Relaxed structures: R-3m RbHoO2(10-14) on F-43m SiC(110)

3 cells of RbHoO2(10-14) on 6 of SiC(110), with [20-2-1] along [1-1-1]; the film is strained by +3.1% and −0.9% in the plane and −0.2% along its normal. The learned potential PET-MAD placed the film on the substrate, for up to three pairs of terminations. DFT then relaxed up to 6 Å on each side of the interface, with the rest of the substrate held and the rest of the film rigid, and the same atoms of each slab alone.

The interface (72 C, 24 Ho, 48 O, 24 Rb and 72 Si atoms), relaxed in r2SCAN+rVV10:
240
Lattice="6.1523 4.3503 0 -6.1523 8.7007 0 0 0 51.2" pbc="T T F"
C -0.002 1.129 6.686
C -3.079 5.479 6.686
C -0.002 5.479 6.686
C 3.074 5.479 6.686
C -3.079 9.83 6.686
C -0.002 9.83 6.686
Si 1.534 1.952 6.923
Si -1.542 6.303 6.923
Si 1.534 6.303 6.923
Si 4.61 6.303 6.923
Si -1.542 10.653 6.923
Si 1.534 10.653 6.923
Si -0.001 0.003 8.155
C -1.54 3.291 8.192
C 1.536 3.291 8.192
C 4.612 3.291 8.192
Si -3.077 4.353 8.155
Si -0.001 4.353 8.155
Si 3.075 4.353 8.155
C -4.616 7.641 8.192
C -1.54 7.641 8.192
C 1.536 7.641 8.192
Si -3.077 8.703 8.155
Si -0.001 8.703 8.155
C -0.002 1.084 9.736
C -3.078 5.435 9.736
C -0.002 5.435 9.736
C 3.075 5.435 9.736
C -3.078 9.785 9.736
C -0.002 9.785 9.736
Si 1.537 2.173 9.763
Si -1.539 6.523 9.763
Si 1.537 6.523 9.763
Si 4.613 6.523 9.763
Si -1.539 10.873 9.763
Si 1.537 10.873 9.763
Si -0.001 0.002 11.277
C -1.54 3.267 11.281
C 1.536 3.267 11.281
C 4.613 3.267 11.281
Si -3.077 4.353 11.277
Si -0.001 4.353 11.277
Si 3.075 4.353 11.277
C -4.616 7.617 11.281
C -1.54 7.617 11.281
C 1.536 7.617 11.281
Si -3.077 8.703 11.277
Si -0.001 8.703 11.277
C 0 1.088 12.816
Si -1.538 2.175 12.816
Si 1.538 2.175 12.816
C -3.076 5.438 12.816
C 0 5.438 12.816
C 3.076 5.438 12.816
Si -4.614 6.526 12.816
Si -1.538 6.525 12.816
Si 1.538 6.525 12.816
C -3.076 9.788 12.816
C 0 9.788 12.816
Si -1.538 10.876 12.816
Si 0 0 14.354
C -1.538 3.263 14.354
C 1.538 3.263 14.354
C 4.614 3.263 14.354
Si -3.076 4.35 14.354
Si 0 4.35 14.354
Si 3.076 4.35 14.354
C -4.614 7.613 14.354
C -1.538 7.613 14.354
C 1.538 7.613 14.354
Si -3.076 8.701 14.354
Si 0 8.701 14.354
C 0 1.088 15.892
Si -1.538 2.175 15.892
Si 1.538 2.175 15.892
C -3.076 5.438 15.892
C 0 5.438 15.892
C 3.076 5.438 15.892
Si -4.614 6.526 15.892
Si -1.538 6.525 15.892
Si 1.538 6.525 15.892
C -3.076 9.788 15.892
C 0 9.788 15.892
Si -1.538 10.876 15.892
Si 0 0 17.43
C -1.538 3.263 17.43
C 1.538 3.263 17.43
C 4.614 3.263 17.43
Si -3.076 4.35 17.43
Si 0 4.35 17.43
Si 3.076 4.35 17.43
C -4.614 7.613 17.43
C -1.538 7.613 17.43
C 1.538 7.613 17.43
Si -3.076 8.701 17.43
Si 0 8.701 17.43
C -0.002 1.089 18.987
Si -1.536 2.183 18.989
Si 1.529 2.18 18.973
C -3.076 5.434 18.984
C 0 5.443 18.969
C 3.075 5.445 18.966
Si -4.614 6.529 18.975
Si -1.543 6.522 18.971
Si 1.542 6.532 18.971
C -3.077 9.8 18.952
C -0.001 9.794 18.959
Si -1.536 10.885 18.963
C -1.539 3.249 20.546
C 1.527 3.263 20.519
C 4.611 3.263 20.492
Si -0.011 4.349 20.495
Si 3.076 4.35 20.483
Si -3.068 4.351 20.545
Si 6.143 4.359 20.548
C -4.623 7.612 20.508
C -1.538 7.609 20.509
C 1.548 7.608 20.505
Si -3.086 8.69 20.453
Si 0.009 8.69 20.467
C -3.095 9.83 21.978
C 0.003 9.827 22.022
Si -1.544 10.879 22.045
C -0.017 1.069 22.149
Si 1.498 2.151 22.081
C -3.079 5.453 22.093
C 0.011 5.489 22.059
C 3.077 5.462 22.07
Si -4.588 6.532 22.083
Si -1.564 6.522 22.095
Si 1.555 6.55 22.094
Si -1.527 2.189 22.172
Si -3.112 8.525 23.219
Si 0.006 8.459 23.226
Si 3.082 4.061 23.251
Si 0.004 4.151 23.315
C 1.541 7.677 23.545
C -1.556 11.908 23.549
C 1.531 3.244 23.627
C -1.551 3.381 23.616
C -4.57 7.599 23.599
C -1.573 7.701 23.591
Si 3.045 8.74 23.683
Si 0.001 12.892 23.669
O 0.012 0.298 25.236
O -3.146 5.164 25.188
Rb -0.514 10.093 25.827
Ho -3.041 7.498 26.035
Ho 0.77 2.034 26.199
Rb 1.666 6.827 26.222
Rb 3.702 4.232 26.29
Ho -1.263 4.54 26.384
O -3.231 9.681 26.453
O -1.376 2.459 26.579
O 0.881 4.231 26.614
O -1.118 6.902 26.627
O -3.402 7.468 28.3
O 0.845 1.789 28.474
O -1.34 4.711 28.599
Ho -3.179 9.841 28.714
Rb -0.146 12.085 28.733
Ho 0.938 4.083 28.843
Ho -1.135 6.964 28.811
Rb 1.858 9.102 28.754
Rb 4.013 6.275 28.935
O 3.156 3.445 29.056
O 1.082 6.371 29.101
O -0.969 9.278 29.055
O 0.957 4.081 31.08
O -1.094 6.981 31.08
O -3.145 9.881 31.08
Rb 0.098 1.325 31.338
Ho 3.177 3.497 31.337
Rb -1.952 4.225 31.338
Ho 1.126 6.397 31.337
Rb -4.003 7.125 31.338
Ho -0.925 9.297 31.337
O 3.347 5.816 31.594
O 1.296 8.717 31.594
O -0.755 11.617 31.594
O 3.247 3.525 33.616
O 1.196 6.425 33.616
O -0.855 9.325 33.616
Rb 0.338 3.669 33.874
Ho 3.416 5.841 33.874
Rb -1.713 6.569 33.874
Ho 1.365 8.741 33.874
Rb -3.764 9.47 33.874
Ho -0.686 11.641 33.874
O -0.515 0.91 34.13
O -2.566 3.81 34.13
O -4.617 6.711 34.13
O 3.486 5.869 36.153
O 1.435 8.769 36.153
O -0.616 11.67 36.153
Ho -0.447 0.935 36.41
Rb 2.628 3.113 36.41
Ho -2.497 3.835 36.41
Rb 0.577 6.013 36.41
Ho -4.548 6.735 36.41
Rb -1.474 8.914 36.41
O -0.276 3.255 36.666
O -2.327 6.155 36.666
O -4.378 9.055 36.666
O -0.376 0.963 38.689
O -2.427 3.863 38.689
O -4.478 6.763 38.689
Ho -0.207 3.279 38.947
Rb 2.867 5.458 38.947
Ho -2.258 6.179 38.947
Rb 0.816 8.358 38.947
Ho -4.309 9.08 38.947
Rb -1.235 11.258 38.947
O 2.014 2.699 39.203
O -0.037 5.599 39.203
O -2.088 8.499 39.203
O -0.164 3.321 41.243
O -2.215 6.221 41.243
O -4.266 9.122 41.243
Ho 2.03 2.696 41.531
Rb 5.196 4.936 41.531
Ho -0.021 5.596 41.531
Rb 3.145 7.836 41.531
Ho -2.072 8.496 41.531
Rb 1.095 10.736 41.531
O 2.252 5.029 41.747
O 0.201 7.929 41.747
O -1.849 10.829 41.747
O 2.145 2.775 43.794
O 0.094 5.675 43.794
O -1.957 8.575 43.794
Ho 2.391 5.126 43.91
Ho 0.34 8.026 43.91
Ho -1.711 10.926 43.91
O 4.528 4.459 44.175
O 2.478 7.359 44.175
O 0.427 10.259 44.175
Rb -0.722 2.922 44.462
Rb -2.772 5.823 44.462
Rb -4.823 8.723 44.462

The strained slab of R-3m RbHoO2(10-14) alone (24 Ho, 48 O and 24 Rb atoms), relaxed in r2SCAN+rVV10:
96
Lattice="6.1523 4.3503 0 -6.1523 8.7007 0 0 0 32" pbc="T T F"
Rb 3.685 3.905 6.807
Rb 1.636 6.806 6.802
Rb -0.415 9.707 6.801
O -1.532 2.392 7.047
O -3.582 5.292 7.046
O -5.633 8.192 7.047
Ho 0.592 1.719 7.305
Ho -1.458 4.619 7.305
Ho -3.509 7.52 7.305
O 0.821 4.055 7.405
O -1.229 6.955 7.404
O -3.28 9.856 7.405
O 0.727 1.814 9.436
O -1.324 4.714 9.435
O -3.375 7.614 9.435
Ho 0.937 4.138 9.656
Rb 3.925 6.255 9.666
Ho -1.113 7.039 9.655
Rb 1.875 9.155 9.665
Ho -3.164 9.939 9.656
Rb -0.175 12.055 9.667
O 3.122 3.509 9.916
O 1.072 6.409 9.917
O -0.979 9.309 9.917
O 0.954 4.137 11.941
O -1.097 7.037 11.941
O -3.148 9.937 11.941
Rb 0.095 1.381 12.199
Ho 3.174 3.553 12.199
Rb -1.956 4.281 12.199
Ho 1.123 6.453 12.199
Rb -4.006 7.181 12.199
Ho -0.928 9.353 12.199
O 3.344 5.873 12.455
O 1.293 8.773 12.455
O -0.758 11.673 12.455
O 3.244 3.581 14.478
O 1.193 6.481 14.478
O -0.858 9.381 14.478
Rb 0.335 3.725 14.735
Ho 3.413 5.897 14.735
Rb -1.716 6.626 14.735
Ho 1.362 8.798 14.735
Rb -3.767 9.526 14.735
Ho -0.689 11.698 14.735
O -0.518 0.966 14.991
O -2.569 3.867 14.991
O -4.62 6.767 14.991
O 3.483 5.925 17.014
O 1.432 8.826 17.014
O -0.619 11.726 17.014
Ho -0.45 0.991 17.272
Rb 2.625 3.17 17.272
Ho -2.5 3.891 17.272
Rb 0.574 6.07 17.272
Ho -4.551 6.792 17.272
Rb -1.477 8.97 17.272
O -0.279 3.311 17.528
O -2.33 6.211 17.528
O -4.381 9.111 17.528
O -0.379 1.019 19.551
O -2.43 3.919 19.551
O -4.481 6.82 19.551
Ho -0.21 3.336 19.808
Rb 2.864 5.514 19.808
Ho -2.261 6.236 19.808
Rb 0.813 8.414 19.808
Ho -4.312 9.136 19.808
Rb -1.238 11.314 19.808
O 2.011 2.755 20.064
O -0.04 5.655 20.064
O -2.091 8.555 20.064
O -0.167 3.377 22.104
O -2.218 6.278 22.104
O -4.269 9.178 22.104
Ho 2.027 2.752 22.392
Rb 5.193 4.992 22.392
Ho -0.024 5.652 22.392
Rb 3.142 7.892 22.392
Ho -2.075 8.552 22.392
Rb 1.092 10.793 22.392
O 2.249 5.085 22.608
O 0.198 7.985 22.608
O -1.852 10.885 22.608
O 2.142 2.831 24.656
O 0.091 5.731 24.656
O -1.96 8.632 24.656
Ho 2.388 5.182 24.771
Ho 0.337 8.082 24.771
Ho -1.714 10.982 24.771
O 4.525 4.515 25.036
O 2.474 7.416 25.036
O 0.424 10.316 25.036
Rb -0.725 2.979 25.323
Rb -2.775 5.879 25.323
Rb -4.826 8.779 25.323
